Relaxed structures from a DFT study of an adlayer of CH2CHCH2 on Si-terminated IrSi(011) (axes b < a < c)

They can include metastable forms and reference structures, such as a clean host or a free molecule. Learned potentials proposed many of the starting structures, and made any amorphous part.

A slab (C30H50Ir48Si48), relaxed in rev-vdW-DF2 with the first 48 atoms held:
176
Lattice="13.176 0 0 -5.5698 11.9409 0 0 0 25" pbc="T T F"
Si 6.923 2.416 6
Si -0.296 2.818 6
Si 2.237 5.401 6
Si 8.194 5.803 6
Si -2.449 8.386 6
Si 3.507 8.788 6
Si 6.04 11.371 6
Si -1.179 11.774 6
Ir 0.398 0.6 6.788
Ir 4.62 2.107 6.788
Ir 8.888 3.585 6.788
Ir -0.066 5.092 6.788
Ir 4.201 6.571 6.788
Ir 8.423 8.078 6.788
Ir -0.485 9.556 6.788
Ir 3.737 11.063 6.788
Ir 6.696 0.194 7.05
Ir 10.963 1.672 7.05
Ir 2.009 3.179 7.05
Ir 6.277 4.657 7.05
Ir -2.677 6.164 7.05
Ir 1.59 7.643 7.05
Ir 5.812 9.15 7.05
Ir -3.096 10.628 7.05
Si 2.703 0.961 7.837
Si 8.66 1.364 7.837
Si 11.193 3.947 7.837
Si 3.973 4.349 7.837
Si 6.506 6.932 7.837
Si -0.713 7.334 7.837
Si 1.82 9.917 7.837
Si 7.777 10.319 7.837
Si 12.434 0.724 8.916
Si 5.215 1.126 8.916
Si 7.747 3.709 8.916
Si 0.528 4.111 8.916
Si 3.061 6.694 8.916
Si 9.018 7.096 8.916
Si -1.625 9.68 8.916
Si 4.331 10.082 8.916
Ir 10.131 0.415 9.704
Ir 1.222 1.894 9.704
Ir 5.444 3.401 9.704
Ir 9.712 4.879 9.704
Ir 0.758 6.386 9.704
Ir 5.025 7.864 9.704
Ir -3.929 9.371 9.704
Ir 0.339 10.849 9.704
Ir 7.541 1.532 9.942
Ir -1.37 2.947 9.929
Ir 7.106 5.935 9.917
Ir -1.864 7.471 9.864
Ir 2.406 8.904 9.937
Ir 6.637 10.471 9.902
Ir -2.269 11.91 9.889
Ir 2.843 4.5 9.974
Si -1.185 5.258 10.64
Si 3.452 2.28 10.702
Si 9.546 2.636 10.72
Si 4.846 5.639 10.687
Si 7.288 8.254 10.653
Si 0.129 8.599 10.705
Si 2.616 11.218 10.661
Si -4.595 11.631 10.749
Si 8.541 4.977 11.825
Si 1.318 5.381 11.845
Si 6.004 2.408 11.85
Si 3.838 7.917 11.883
Si -3.348 8.407 11.878
Si -0.828 10.944 11.902
Si 5.139 11.371 11.871
Si 0.149 1.969 11.954
Ir 6.751 0.169 12.405
Ir -2.632 6.165 12.356
Ir 5.846 9.103 12.416
Ir -3.152 10.735 12.434
Ir 4.085 1.219 12.639
Ir -0.615 4.204 12.629
Ir 6.291 4.696 12.648
Ir 7.885 7.202 12.618
Ir 3.181 10.152 12.645
Ir 10.969 1.691 12.668
Ir 8.241 2.7 12.721
Ir 3.585 5.612 12.716
Ir 1.551 7.601 12.692
Ir -1.079 8.694 12.669
Ir 2.047 3.23 12.805
Ir 7.4 11.601 12.963
Si 10.311 3.99 13.461
Si 8.919 0.459 13.614
Si 4.433 3.397 13.646
Si -0.531 6.463 13.608
Si 5.551 6.939 13.567
Si 8.235 9.405 13.607
Si 0.869 9.923 13.602
Si 1.893 0.908 13.715
H 5.11 10.926 14.47
C 7.173 4.71 14.631
C 11.634 1.613 14.723
C 8.177 3.617 14.712
C 1.869 4.428 14.709
H 0.797 4.636 14.722
C 2.714 5.649 14.732
C 2.124 7.02 14.717
H 7.64 5.689 14.816
C 6.147 11.016 14.784
H -0.844 2.451 14.889
C 12.331 0.33 14.955
H 2.884 7.757 15.006
H 7.768 2.735 15.217
C 9.553 4.04 15.2
H 9.344 7.093 15.297
H 10.794 1.723 15.413
H 6.37 4.56 15.355
H 3.548 5.572 15.436
H -2.014 6.542 15.447
H 1.274 7.112 15.402
C 5.508 7.51 15.429
H 4.806 8.363 15.405
H -3.344 9.63 15.354
H 6.478 10.183 15.4
C 8.726 0.429 15.548
H 5.602 1.183 15.514
C 4.563 3.128 15.547
H 2.097 3.725 15.512
C -0.914 6.5 15.519
H 6.517 7.947 15.507
C 8.816 9.206 15.451
H -1.45 9.334 15.481
C 0.662 9.969 15.516
H 7.623 0.461 15.575
C 2.2 0.7 15.613
H -0.03 0.344 15.675
H 3.294 0.614 15.72
H 9.559 5.029 15.677
H 3.557 2.747 15.769
H 1.19 9.052 15.844
H -3.73 11.618 15.805
H 10.003 3.323 15.898
H -0.603 7.467 15.939
H 9.057 1.369 16.012
C 8.924 7.826 15.997
C -0.734 9.942 16.045
H 3.407 10.217 15.959
H 1.209 10.801 15.971
C 5.514 2.116 16.088
H 4.643 4.071 16.111
H 8.27 9.862 16.15
H -0.91 4.397 16.189
C -0.54 5.398 16.446
C 3.646 11.215 16.351
H 0.659 2.061 16.5
C 1.649 1.62 16.666
C 5.287 6.696 16.658
H 6.035 5.924 16.865
C -1.147 10.575 17.147
C 6.191 2.252 17.235
C 8.572 7.435 17.226
H 3.551 7.665 17.417
H -2.175 10.49 17.502
C 4.337 11.302 17.493
H 6.84 1.462 17.619
C 0.178 5.547 17.566
H 8.705 6.402 17.556
C 4.316 6.896 17.558
H -0.47 11.201 17.736
C 2.278 1.919 17.809
H 6.12 3.167 17.832
H 10.181 0.33 17.922
H 0.562 6.525 17.872
H 8.133 8.131 17.947
H 3.275 1.532 18.034
H 4.66 10.41 18.032
H 0.409 4.7 18.213
H 4.242 6.285 18.459
H 1.821 2.577 18.55

A slab (C33H55Ir48Si48), relaxed in rev-vdW-DF2 with the first 48 atoms held:
184
Lattice="13.176 0 0 -5.5698 11.9409 0 0 0 25" pbc="T T F"
Si 6.923 2.416 6
Si -0.296 2.818 6
Si 2.237 5.401 6
Si 8.194 5.803 6
Si -2.449 8.386 6
Si 3.507 8.788 6
Si 6.04 11.371 6
Si -1.179 11.774 6
Ir 0.398 0.6 6.788
Ir 4.62 2.107 6.788
Ir 8.888 3.585 6.788
Ir -0.066 5.092 6.788
Ir 4.201 6.571 6.788
Ir 8.423 8.078 6.788
Ir -0.485 9.556 6.788
Ir 3.737 11.063 6.788
Ir 6.696 0.194 7.05
Ir 10.963 1.672 7.05
Ir 2.009 3.179 7.05
Ir 6.277 4.657 7.05
Ir -2.677 6.164 7.05
Ir 1.59 7.643 7.05
Ir 5.812 9.15 7.05
Ir -3.096 10.628 7.05
Si 2.703 0.961 7.837
Si 8.66 1.364 7.837
Si 11.193 3.947 7.837
Si 3.973 4.349 7.837
Si 6.506 6.932 7.837
Si -0.713 7.334 7.837
Si 1.82 9.917 7.837
Si 7.777 10.319 7.837
Si 12.434 0.724 8.916
Si 5.215 1.126 8.916
Si 7.747 3.709 8.916
Si 0.528 4.111 8.916
Si 3.061 6.694 8.916
Si 9.018 7.096 8.916
Si -1.625 9.68 8.916
Si 4.331 10.082 8.916
Ir 10.131 0.415 9.704
Ir 1.222 1.894 9.704
Ir 5.444 3.401 9.704
Ir 9.712 4.879 9.704
Ir 0.758 6.386 9.704
Ir 5.025 7.864 9.704
Ir -3.929 9.371 9.704
Ir 0.339 10.849 9.704
Ir 7.493 1.49 9.859
Ir 11.792 2.939 9.916
Ir 7.118 5.94 9.884
Ir 2.433 8.915 9.918
Ir 2.834 4.489 9.969
Ir -1.825 7.519 9.965
Ir 6.649 10.464 9.983
Ir -2.256 11.935 9.957
Si -1.199 5.253 10.639
Si 4.839 5.652 10.643
Si 2.62 11.224 10.629
Si 9.51 2.63 10.66
Si 7.265 8.246 10.713
Si 0.184 8.614 10.708
Si -4.514 11.607 10.713
Si 3.452 2.292 10.754
Si 1.288 5.321 11.835
Si -0.863 10.901 11.831
Si 5.136 11.313 11.828
Si 0.115 1.965 11.908
Si 5.931 2.316 11.881
Si 8.493 4.972 11.899
Si 3.953 7.931 11.94
Si -3.408 8.389 11.87
Ir 6.732 0.102 12.351
Ir 6.181 4.676 12.382
Ir -2.677 6.119 12.362
Ir 10.904 1.617 12.569
Ir 8.244 2.708 12.571
Ir -0.676 4.153 12.614
Ir 1.569 7.565 12.567
Ir 3.191 10.157 12.604
Ir 3.599 5.603 12.717
Ir 7.84 7.18 12.673
Ir -1.133 8.635 12.73
Ir -3.117 10.617 12.709
Ir 7.399 11.588 12.738
Ir 3.986 1.085 12.773
Ir 2.039 3.247 12.801
Ir 5.833 9.21 12.835
Si 10.198 3.904 13.533
Si 0.981 9.763 13.549
Si 8.809 0.541 13.559
Si 4.431 3.384 13.636
Si -0.546 6.404 13.584
Si 1.644 1.01 13.733
Si 5.601 6.831 13.664
Si 8.204 9.356 13.703
C 11.392 1.05 14.613
C 2.105 7.039 14.618
C 1.964 4.409 14.744
C 2.725 5.685 14.701
C -1.538 9.326 14.721
C 5.561 10.408 14.713
H 4.488 10.636 14.731
C -2.177 10.665 14.678
C 6.413 11.627 14.707
H -0.268 11.713 14.739
C -1.345 11.902 14.714
H 12.135 1.798 14.899
H 0.889 4.521 14.869
H 2.862 7.79 14.875
H -2.27 8.554 14.987
H 7.216 0.727 15.333
H 10.546 1.158 15.301
H 7.891 4.575 15.318
H 1.243 7.168 15.279
H 2.602 9.868 15.256
C 8.289 0.968 15.404
H 5.555 2.146 15.407
H 8.28 2.068 15.437
C 5.148 3.17 15.438
H 6.03 3.83 15.406
C 9.981 3.86 15.44
H 3.568 5.664 15.401
H -1.991 6.265 15.417
H -0.699 9.262 15.421
C 1.513 9.995 15.425
H -3.013 10.713 15.383
H 3.961 0.635 15.532
H 2.364 3.731 15.505
H -0.786 4.983 15.514
C -0.903 6.074 15.476
H 5.769 9.717 15.532
H 1.355 11.067 15.531
H 7.212 11.583 15.454
H 9.928 2.783 15.647
C 5.791 6.658 15.588
C 8.261 9.195 15.628
C 1.592 1.186 15.677
H 2.531 1.74 15.847
H 5.549 5.599 15.767
H 6.877 6.738 15.762
H 7.238 8.84 15.82
H 9.247 7.24 15.902
H 10.868 4.192 15.989
C 8.761 4.527 15.986
H 0.275 2.926 16.06
H 8.322 10.187 16.105
H 1.734 0.206 16.161
C 9.159 8.243 16.337
C 0.535 1.928 16.426
H 3.965 7.583 16.451
C 5.047 7.487 16.587
C 8.881 0.419 16.662
C 4.422 3.38 16.725
C -0.384 6.644 16.739
C 1.175 9.387 16.737
H 3.515 11.284 16.697
H 4.035 4.386 16.926
H -0.646 7.682 16.946
H 1.562 8.387 16.942
C 8.667 5.029 17.221
H 0.587 4.909 17.514
C -3.414 8.498 17.505
H 4.645 1.436 17.559
C -0.048 1.494 17.55
H 7.744 5.481 17.59
H 0.107 11.034 17.559
C 9.16 1.15 17.748
C 4.261 2.453 17.678
C 0.31 5.957 17.659
C 5.592 8.078 17.659
C 0.501 10.024 17.705
H 8.966 2.225 17.785
H 9.518 5.013 17.909
H 6.662 8.016 17.876
H 0.179 0.51 17.971
H -2.819 7.74 18.017
H -3.491 9.478 17.986
H -0.788 2.1 18.078
H 4.975 8.643 18.36
H 9.582 0.688 18.642
H 3.743 2.68 18.61
H 0.631 6.425 18.592
H 0.316 9.557 18.674

A slab (C33H55Ir48Si48), relaxed in rev-vdW-DF2 with the first 48 atoms held:
184
Lattice="13.176 0 0 -5.5698 11.9409 0 0 0 25" pbc="T T F"
Si 6.923 2.416 6
Si -0.296 2.818 6
Si 2.237 5.401 6
Si 8.194 5.803 6
Si -2.449 8.386 6
Si 3.507 8.788 6
Si 6.04 11.371 6
Si -1.179 11.774 6
Ir 0.398 0.6 6.788
Ir 4.62 2.107 6.788
Ir 8.888 3.585 6.788
Ir -0.066 5.092 6.788
Ir 4.201 6.571 6.788
Ir 8.423 8.078 6.788
Ir -0.485 9.556 6.788
Ir 3.737 11.063 6.788
Ir 6.696 0.194 7.05
Ir 10.963 1.672 7.05
Ir 2.009 3.179 7.05
Ir 6.277 4.657 7.05
Ir -2.677 6.164 7.05
Ir 1.59 7.643 7.05
Ir 5.812 9.15 7.05
Ir -3.096 10.628 7.05
Si 2.703 0.961 7.837
Si 8.66 1.364 7.837
Si 11.193 3.947 7.837
Si 3.973 4.349 7.837
Si 6.506 6.932 7.837
Si -0.713 7.334 7.837
Si 1.82 9.917 7.837
Si 7.777 10.319 7.837
Si 12.434 0.724 8.916
Si 5.215 1.126 8.916
Si 7.747 3.709 8.916
Si 0.528 4.111 8.916
Si 3.061 6.694 8.916
Si 9.018 7.096 8.916
Si -1.625 9.68 8.916
Si 4.331 10.082 8.916
Ir 10.131 0.415 9.704
Ir 1.222 1.894 9.704
Ir 5.444 3.401 9.704
Ir 9.712 4.879 9.704
Ir 0.758 6.386 9.704
Ir 5.025 7.864 9.704
Ir -3.929 9.371 9.704
Ir 0.339 10.849 9.704
Ir 7.519 1.514 9.929
Ir 11.792 2.94 9.909
Ir 7.101 5.932 9.915
Ir 2.427 8.912 9.921
Ir -2.257 11.929 9.949
Ir 2.834 4.484 9.964
Ir -1.825 7.516 9.957
Ir 6.644 10.463 9.97
Si -1.191 5.255 10.617
Si 2.604 11.224 10.648
Si 3.457 2.283 10.747
Si 9.519 2.633 10.684
Si 4.842 5.638 10.678
Si 7.248 8.252 10.702
Si 0.185 8.613 10.709
Si -4.517 11.608 10.689
Si 8.473 4.923 11.811
Si 1.296 5.335 11.824
Si -0.876 10.89 11.832
Si 5.085 11.288 11.817
Si 0.099 1.937 11.882
Si 5.908 2.292 11.867
Si 3.898 7.907 11.912
Si -3.44 8.354 11.851
Ir -2.708 6.089 12.319
Ir 6.72 0.079 12.409
Ir 10.907 1.6 12.534
Ir -0.654 4.152 12.588
Ir 6.23 4.598 12.607
Ir 7.798 7.141 12.641
Ir 1.532 7.56 12.607
Ir 3.151 10.108 12.614
Ir -3.163 10.594 12.646
Ir 8.199 2.63 12.665
Ir 3.577 5.573 12.697
Ir -1.178 8.61 12.683
Ir 7.36 11.553 12.688
Ir 3.966 1.077 12.78
Ir 2.006 3.212 12.763
Ir 5.811 9.19 12.789
Si 10.295 3.895 13.417
Si 8.853 0.417 13.627
Si -0.592 6.378 13.579
Si 0.93 9.811 13.604
Si 1.624 0.979 13.708
Si 4.38 3.348 13.673
Si 5.471 6.904 13.666
Si 8.163 9.319 13.669
C 7.219 4.665 14.541
C 11.514 1.146 14.55
C 8.178 3.539 14.632
C 2.049 6.924 14.636
C -1.702 9.268 14.641
C 5.623 10.451 14.648
C -2.284 10.628 14.623
H -0.346 11.607 14.645
H -0.836 1.841 14.739
C 1.84 4.333 14.681
C 2.66 5.573 14.681
H 7.739 5.63 14.665
H 4.544 10.613 14.67
C 6.463 11.684 14.655
C -1.413 11.833 14.677
H 0.765 4.514 14.752
H 2.789 7.666 14.95
H -2.477 8.525 14.856
H 7.705 2.7 15.147
C 9.561 3.896 15.157
H 10.73 1.407 15.262
H 6.467 4.574 15.325
H 1.188 6.992 15.309
H -3.108 10.691 15.334
H 3.468 5.531 15.414
H -2.082 6.438 15.39
H -0.906 9.152 15.371
H 7.253 11.602 15.408
H 3.961 0.524 15.546
H 6.012 1.519 15.506
H 2.129 3.651 15.481
C -0.983 6.39 15.493
H 5.876 9.791 15.474
C 8.712 0.481 15.604
C 4.558 3.174 15.594
C 5.48 6.891 15.615
C 8.246 9.107 15.606
C 1.183 9.752 15.555
H 2.262 9.99 15.6
H 7.656 0.221 15.743
C 1.52 1.048 15.674
H 9.59 4.852 15.699
H 8.985 7.031 15.697
H 8.777 1.558 15.808
H 9.998 3.117 15.799
H 6.523 7.164 15.848
H 1.116 8.688 15.814
H 7.193 8.9 15.839
H 2.499 1.489 15.907
H 3.617 2.677 15.869
H -0.677 7.352 15.924
H 5.386 5.857 15.971
H 1.571 0.029 16.085
C 5.668 2.338 16.146
H 4.522 4.138 16.125
H 4.396 8.777 16.136
H 8.469 10.052 16.127
H 0.371 2.861 16.214
H -1.074 4.311 16.199
C 9.023 7.992 16.227
C -0.633 5.29 16.423
C 4.558 7.739 16.435
C 0.525 1.815 16.482
C 0.463 10.513 16.62
H 0.513 11.604 16.605
H 10.612 0.091 16.663
C 3.981 11.772 16.664
C 6.223 2.508 17.352
C -3.49 8.068 17.386
C 0.138 5.416 17.511
C 3.94 7.31 17.542
C -0.111 1.335 17.558
C -0.211 9.958 17.637
H 7.016 1.851 17.715
H -0.312 8.875 17.746
C 3.56 11.007 17.681
H 0.599 6.372 17.777
H -2.974 7.202 17.807
H 2.521 10.711 17.822
H 0.016 0.298 17.888
H 4.05 6.283 17.904
H -3.424 9.006 17.945
H 5.908 3.317 18.016
H -0.785 1.959 18.147
H 3.293 7.973 18.12
H 0.351 4.568 18.164
H -0.693 10.577 18.396
H 4.276 10.66 18.428

A slab (C33H55Ir48Si48), relaxed in rev-vdW-DF2 with the first 48 atoms held:
184
Lattice="13.176 0 0 -5.5698 11.9409 0 0 0 25" pbc="T T F"
Si 6.923 2.416 6
Si -0.296 2.818 6
Si 2.237 5.401 6
Si 8.194 5.803 6
Si -2.449 8.386 6
Si 3.507 8.788 6
Si 6.04 11.371 6
Si -1.179 11.774 6
Ir 0.398 0.6 6.788
Ir 4.62 2.107 6.788
Ir 8.888 3.585 6.788
Ir -0.066 5.092 6.788
Ir 4.201 6.571 6.788
Ir 8.423 8.078 6.788
Ir -0.485 9.556 6.788
Ir 3.737 11.063 6.788
Ir 6.696 0.194 7.05
Ir 10.963 1.672 7.05
Ir 2.009 3.179 7.05
Ir 6.277 4.657 7.05
Ir -2.677 6.164 7.05
Ir 1.59 7.643 7.05
Ir 5.812 9.15 7.05
Ir -3.096 10.628 7.05
Si 2.703 0.961 7.837
Si 8.66 1.364 7.837
Si 11.193 3.947 7.837
Si 3.973 4.349 7.837
Si 6.506 6.932 7.837
Si -0.713 7.334 7.837
Si 1.82 9.917 7.837
Si 7.777 10.319 7.837
Si 12.434 0.724 8.916
Si 5.215 1.126 8.916
Si 7.747 3.709 8.916
Si 0.528 4.111 8.916
Si 3.061 6.694 8.916
Si 9.018 7.096 8.916
Si -1.625 9.68 8.916
Si 4.331 10.082 8.916
Ir 10.131 0.415 9.704
Ir 1.222 1.894 9.704
Ir 5.444 3.401 9.704
Ir 9.712 4.879 9.704
Ir 0.758 6.386 9.704
Ir 5.025 7.864 9.704
Ir -3.929 9.371 9.704
Ir 0.339 10.849 9.704
Ir 7.519 1.519 9.934
Ir 11.793 2.938 9.902
Ir 7.097 5.929 9.922
Ir 2.432 8.914 9.919
Ir -2.258 11.928 9.948
Ir 2.839 4.485 9.973
Ir -1.827 7.515 9.951
Ir 6.645 10.466 9.97
Si -1.189 5.255 10.605
Si 9.521 2.634 10.684
Si 4.84 5.64 10.699
Si 7.238 8.255 10.704
Si 0.189 8.612 10.693
Si 2.603 11.227 10.652
Si -4.517 11.61 10.69
Si 3.461 2.279 10.755
Si 8.459 4.921 11.817
Si 1.305 5.334 11.823
Si -3.45 8.345 11.839
Si -0.874 10.896 11.835
Si 5.089 11.297 11.821
Si 0.117 1.942 11.878
Si 5.898 2.3 11.886
Si 3.913 7.923 11.927
Ir -2.713 6.084 12.3
Ir 6.719 0.084 12.414
Ir 10.926 1.612 12.524
Ir -0.654 4.151 12.569
Ir 7.795 7.137 12.636
Ir 1.54 7.558 12.591
Ir 3.151 10.126 12.621
Ir -3.163 10.575 12.63
Ir 8.196 2.629 12.668
Ir 6.226 4.59 12.655
Ir 3.589 5.595 12.736
Ir -1.184 8.587 12.658
Ir 7.376 11.565 12.694
Ir 3.958 1.078 12.8
Ir 2.009 3.227 12.771
Ir 5.822 9.21 12.798
Si 10.293 3.901 13.401
Si 8.887 0.471 13.62
Si -0.605 6.369 13.571
Si 0.897 9.751 13.554
Si 1.64 0.991 13.716
Si 4.352 3.354 13.705
Si 5.509 6.927 13.69
Si 8.164 9.314 13.663
C 11.579 1.2 14.538
C 7.239 4.604 14.584
C 2.03 6.99 14.646
C -1.742 9.199 14.617
C -2.308 10.565 14.612
H 4.593 10.694 14.642
H -0.767 1.895 14.716
C 8.202 3.477 14.675
C 1.779 4.378 14.677
H 0.703 4.553 14.717
C 2.604 5.614 14.707
H 7.781 5.56 14.669
C 5.667 10.522 14.669
H -0.369 11.543 14.682
C 6.513 11.739 14.674
C -1.435 11.766 14.684
H -2.527 8.462 14.808
H 2.816 7.705 14.906
C 9.591 3.88 15.145
H 10.789 1.468 15.241
H 7.788 2.628 15.229
H 6.044 1.603 15.345
H 1.182 7.153 15.321
H -0.945 9.04 15.341
H -3.147 10.626 15.309
H 6.499 4.554 15.383
H -2.096 6.444 15.361
H 7.313 11.659 15.416
H 3.924 0.461 15.543
H 2.043 3.688 15.476
H 3.394 5.542 15.461
C -1.002 6.343 15.477
H 5.886 9.849 15.495
C 1.188 9.937 15.483
H 1.282 11.027 15.495
C 8.756 0.36 15.606
C 4.552 3.22 15.621
C 5.542 6.894 15.64
C 8.21 9.081 15.593
H 2.213 9.534 15.56
C 1.603 1.081 15.681
H 9.607 4.84 15.681
H 9.044 7.051 15.745
H 3.096 11.215 15.712
H 7.75 0.773 15.779
H 2.554 1.611 15.835
H 10.052 3.118 15.785
H 7.169 8.773 15.758
H 5.064 5.937 15.903
H 6.593 6.774 15.948
H -1.116 4.208 16.005
H 4.844 4.193 16.046
H -0.657 7.26 15.972
H 1.76 0.074 16.095
C 5.498 2.159 16.115
H 3.565 3.038 16.068
H 8.321 10.038 16.13
C 9.04 8.029 16.245
H 3.967 8.39 16.151
H 0.369 2.811 16.303
C -0.73 5.174 16.352
C 0.595 1.77 16.538
C 4.91 7.953 16.492
C 9.636 0.766 16.743
C 0.45 9.601 16.733
H 10.545 0.17 16.878
H -0.462 10.179 16.925
C 5.659 1.831 17.401
C -3.476 8.165 17.402
C -0.105 5.228 17.536
C 0.034 1.227 17.625
H 8.448 2.314 17.603
H 1.806 8.189 17.573
H 6.34 1.035 17.71
C 9.348 1.698 17.663
C 5.403 8.372 17.664
C 0.884 8.766 17.688
H -2.919 7.336 17.841
H 0.237 0.193 17.923
H 0.283 6.17 17.929
H -3.456 9.12 17.936
H 0.044 4.335 18.144
H 6.343 7.982 18.064
H 5.107 2.343 18.194
H -0.654 1.795 18.253
H 4.882 9.127 18.257
H 10.014 1.877 18.509
H 0.33 8.639 18.619

A slab (C33H55Ir48Si48), relaxed in rev-vdW-DF2 with the first 48 atoms held:
184
Lattice="13.176 0 0 -5.5698 11.9409 0 0 0 25" pbc="T T F"
Si 6.923 2.416 6
Si -0.296 2.818 6
Si 2.237 5.401 6
Si 8.194 5.803 6
Si -2.449 8.386 6
Si 3.507 8.788 6
Si 6.04 11.371 6
Si -1.179 11.774 6
Ir 0.398 0.6 6.788
Ir 4.62 2.107 6.788
Ir 8.888 3.585 6.788
Ir -0.066 5.092 6.788
Ir 4.201 6.571 6.788
Ir 8.423 8.078 6.788
Ir -0.485 9.556 6.788
Ir 3.737 11.063 6.788
Ir 6.696 0.194 7.05
Ir 10.963 1.672 7.05
Ir 2.009 3.179 7.05
Ir 6.277 4.657 7.05
Ir -2.677 6.164 7.05
Ir 1.59 7.643 7.05
Ir 5.812 9.15 7.05
Ir -3.096 10.628 7.05
Si 2.703 0.961 7.837
Si 8.66 1.364 7.837
Si 11.193 3.947 7.837
Si 3.973 4.349 7.837
Si 6.506 6.932 7.837
Si -0.713 7.334 7.837
Si 1.82 9.917 7.837
Si 7.777 10.319 7.837
Si 12.434 0.724 8.916
Si 5.215 1.126 8.916
Si 7.747 3.709 8.916
Si 0.528 4.111 8.916
Si 3.061 6.694 8.916
Si 9.018 7.096 8.916
Si -1.625 9.68 8.916
Si 4.331 10.082 8.916
Ir 10.131 0.415 9.704
Ir 1.222 1.894 9.704
Ir 5.444 3.401 9.704
Ir 9.712 4.879 9.704
Ir 0.758 6.386 9.704
Ir 5.025 7.864 9.704
Ir -3.929 9.371 9.704
Ir 0.339 10.849 9.704
Ir 7.522 1.518 9.933
Ir 11.792 2.939 9.916
Ir 7.101 5.931 9.912
Ir 2.426 8.911 9.914
Ir 2.832 4.484 9.962
Ir -1.827 7.517 9.956
Ir 6.646 10.467 9.969
Ir -2.256 11.931 9.954
Si -1.193 5.254 10.617
Si 2.608 11.224 10.637
Si 3.453 2.288 10.745
Si 9.525 2.63 10.696
Si 4.84 5.64 10.669
Si 7.251 8.255 10.693
Si 0.178 8.609 10.707
Si -4.516 11.607 10.698
Si 8.47 4.929 11.811
Si 1.281 5.312 11.819
Si -0.875 10.883 11.827
Si 5.099 11.305 11.822
Si 0.098 1.936 11.894
Si 5.912 2.291 11.867
Si 3.906 7.911 11.906
Si -3.441 8.365 11.861
Ir -2.713 6.094 12.313
Ir 6.723 0.07 12.395
Ir 10.908 1.605 12.58
Ir -0.665 4.146 12.593
Ir 6.22 4.605 12.595
Ir 7.796 7.147 12.63
Ir 1.54 7.55 12.566
Ir 3.164 10.12 12.599
Ir 8.191 2.648 12.67
Ir 3.564 5.57 12.68
Ir -1.177 8.6 12.705
Ir -3.146 10.603 12.664
Ir 7.367 11.558 12.704
Ir 3.983 1.072 12.771
Ir 2.01 3.206 12.771
Ir 5.813 9.195 12.773
Si 10.282 3.906 13.429
Si 0.939 9.732 13.544
Si 8.856 0.437 13.618
Si -0.619 6.367 13.589
Si 5.481 6.866 13.632
Si 1.635 0.972 13.714
Si 4.371 3.344 13.666
Si 8.147 9.335 13.669
C 7.169 4.702 14.549
C 11.52 1.101 14.604
C 8.139 3.581 14.645
C 2.041 6.988 14.62
C -2.182 10.69 14.613
C 1.856 4.394 14.677
H 0.78 4.559 14.741
C 2.663 5.64 14.668
H 7.671 5.672 14.697
C -1.636 9.318 14.68
C 5.611 10.417 14.667
H 4.535 10.609 14.671
H -0.228 11.642 14.684
C 6.465 11.637 14.691
C -1.292 11.88 14.663
H -0.832 1.795 14.8
H 2.775 7.737 14.934
H -2.415 8.598 14.956
H 7.68 2.736 15.161
C 9.525 3.947 15.158
H 10.742 1.325 15.333
H 6.383 4.605 15.3
H 1.161 7.072 15.263
H 9.299 7.107 15.272
H 2.454 9.692 15.329
H -3.003 10.822 15.314
H 3.49 5.602 15.378
H -2.089 6.408 15.403
H -0.809 9.22 15.382
C 1.373 9.9 15.446
H 7.255 11.541 15.441
H 4.064 0.585 15.517
H 2.159 3.721 15.479
C -0.991 6.372 15.505
C 5.399 7.236 15.548
H 5.839 9.723 15.476
C 8.693 0.594 15.583
H 6.01 1.564 15.555
C 4.52 3.187 15.587
H 6.361 7.76 15.642
H 4.62 8.016 15.587
C 8.367 9.091 15.589
H 1.29 10.98 15.591
H 7.596 0.567 15.671
C 1.538 0.997 15.674
H 9.559 4.912 15.679
H 8.963 1.629 15.811
H 3.582 2.67 15.84
H 9.969 3.182 15.814
H 2.559 1.31 15.941
H -4.037 9.79 15.943
H -0.697 7.328 15.956
C 8.774 7.711 16.023
H 4.453 4.157 16.099
H -1.017 4.262 16.12
H 7.464 9.399 16.136
H -4.117 11.91 16.057
C 5.632 2.38 16.177
H 0.506 2.892 16.193
C -0.642 5.251 16.412
C 0.621 1.849 16.489
C 0.898 9.257 16.703
H 3.512 10.619 16.663
C 3.716 11.692 16.665
C 5.275 6.368 16.752
H 6.101 5.677 16.945
H 1.168 8.21 16.864
C 8.547 7.188 17.232
C 6.149 2.557 17.398
H 8.895 6.186 17.496
H 3.456 7.147 17.539
C 0.012 1.434 17.605
C 0.047 5.365 17.555
H -0.043 10.954 17.579
C 9.998 0.244 17.685
C 4.295 6.454 17.662
C 0.238 9.901 17.677
H 10.225 1.31 17.766
H 6.944 1.911 17.778
H 0.423 6.331 17.901
H 0.095 0.402 17.958
H 8.004 7.74 18.004
H 5.794 3.351 18.061
H -0.598 2.112 18.205
H 0.263 4.5 18.183
H 4.811 11.537 18.476
H 4.29 5.829 18.557
H -0.056 9.392 18.596
